Relaxed crystal structures

NaBaMg2Cl7 (Imma), relaxed in r2SCAN+rVV10:
{"group": "Imma", "cell": {"a": 9.125, "b": 9.27, "c": 12.989}, "sites": [["Mg", "4a", 0, 0, 0], ["Mg", "4c", 0.25, 0.25, 0.25], ["Ba", "4b", 0, 0, 0.5], ["Na", "4d", 0.25, 0.25, 0.75], ["Cl", "4e", 0, 0.25, 0.6459], ["Cl", "4e", 0, 0.25, 0.327], ["Cl", "4e", 0, 0.25, 0.9299], ["Cl", "16j", 0.2002, 0.449, 0.1261]]}

LiMgCl3 (R3c), relaxed in r2SCAN+rVV10:
{"group": "R3c", "cell": {"a": 6.26, "c": 17.193}, "sites": [["Mg", "6a", 0, 0, 0], ["Li", "6a", 0, 0, 0.3068], ["Cl", "18b", 0.0224, 0.3477, 0.0744]]}

RaCl2 (Fm-3m), no spin, relaxed in r2SCAN+rVV10:
{"group": "Fm-3m", "cell": {"a": 7.481}, "sites": [["Ra", "4a", 0, 0, 0], ["Cl", "8c", 0.25, 0.25, 0.25]]}
